Relaxed point defects in SbVO5 (C2/c)

Each is one defect in a periodic cell, named by the atoms that it adds and removes. Nearby atoms may have rearranged, and its site needn't be the most stable one. Unless it was free, the lattice is the bulk crystal's, which may come from another functional.

One O vacancy (O49Sb10V10), relaxed in r2SCAN:
69
Lattice="-6.5626 -4.3146 6.4966 -7.6279 -4.3146 -6.6917 -4.6129 -12.9438 -13.2371" pbc="T T T"
O -12.016 -16.893 -17.243
O -9.96 -15.438 -15.901
V -14.497 -18.683 -15.013
V -10.925 -14.369 -15.006
O -11.928 -15.408 -14.101
O -13.535 -17.732 -13.96
O -9.983 -13.413 -13.939
Sb -11.71 -17.245 -13.337
Sb -8.169 -12.957 -13.269
O -6.338 -12.576 -12.631
O -7.966 -14.814 -12.548
O -12.46 -16.571 -11.694
O -8.928 -12.315 -11.613
V -5.357 -11.625 -11.599
O -15.004 -16.773 -10.671
O -9.864 -14.839 -10.652
O -11.499 -12.547 -10.657
O -6.321 -10.565 -10.69
Sb -13.186 -17.245 -10.037
Sb -9.69 -12.975 -9.962
O -4.192 -9.067 -9.399
O -12.966 -15.402 -9.275
O -7.858 -13.382 -9.31
O -9.498 -11.125 -9.23
O -13.959 -17.934 -8.414
V -13.973 -14.353 -8.392
O -6.79 -9.266 -8.402
O -10.478 -13.573 -8.305
V -10.433 -10.054 -8.309
O -14.941 -15.411 -7.478
O -7.756 -6.805 -7.5
O -9.408 -9.042 -7.387
O -13.075 -13.354 -7.322
O -11.369 -11.04 -7.268
Sb -7.57 -8.651 -6.747
Sb -11.212 -12.966 -6.629
O -7.406 -10.515 -6.052
O -5.753 -8.218 -6.074
O -10.959 -14.895 -6.026
O -9.337 -12.559 -5.984
O -3.828 -6.199 -5.926
V -8.339 -11.537 -5.054
O -8.328 -7.977 -5.098
V -4.804 -7.256 -5.018
O -4.814 -3.699 -5.014
O -14.468 -12.514 -4.215
O -9.331 -10.476 -4.176
O -10.935 -8.221 -4.094
O -5.775 -6.215 -4.096
Sb -12.612 -12.97 -3.576
Sb -9.096 -8.625 -3.45
Sb -5.577 -4.358 -3.371
O -12.412 -11.057 -2.931
O -7.282 -9.095 -2.787
O -8.924 -6.767 -2.737
O -3.771 -4.81 -2.682
V -13.368 -10.059 -1.92
O -9.841 -9.307 -1.806
O -6.337 -5.003 -1.723
O -10.848 -6.805 -0.876
O -12.414 -9.126 -0.848
Sb -10.61 -8.663 -0.162
O -8.8 -8.166 0.469
O -6.851 -6.154 0.624
O -5.275 -3.86 0.56
V -7.841 -7.206 1.516
V -4.303 -2.923 1.612
O -8.779 -6.16 2.474
O -6.733 -4.737 3.809
